Relaxed structures: ZnTe/CdS on MgSe(001)

Each layer is strained to the substrate's lattice, and an alloy is one quasirandom cell.

Bulk CdS, strained in its (001) plane (CdS), relaxed in r2SCAN+rVV10:
{"group": "I-4m2", "cell": {"a": 4.196, "c": 5.75}, "sites": [["Cd", "2a", 0, 0, 0], ["S", "2d", 0, 0.5, 0.75]]}

A superlattice of the two layers (6 Cd, 6 S, 6 Te and 6 Zn atoms), relaxed in r2SCAN:
24
Lattice="4.196 0 0 0 4.196 0 0 0 36.0169" pbc="T T T"
Zn 0 0 0.779
Te 2.098 0 2.334
Zn 2.098 2.098 3.89
Te 0 2.098 5.452
Zn 0 0 7.014
Te 2.098 0 8.577
Zn 2.098 2.098 10.14
Te 0 2.098 11.702
Zn 0 0 13.265
Te 2.098 0 14.825
Zn 2.098 2.098 16.387
Te 0 2.098 17.934
Cd 0 0 19.765
S 2.098 0 21.215
Cd 2.098 2.098 22.658
S 0 2.098 24.094
Cd 0 0 25.533
S 2.098 0 26.97
Cd 2.098 2.098 28.409
S 0 2.098 29.847
Cd 0 0 31.287
S 2.098 0 32.726
Cd 2.098 2.098 34.167
S 0 2.098 35.618
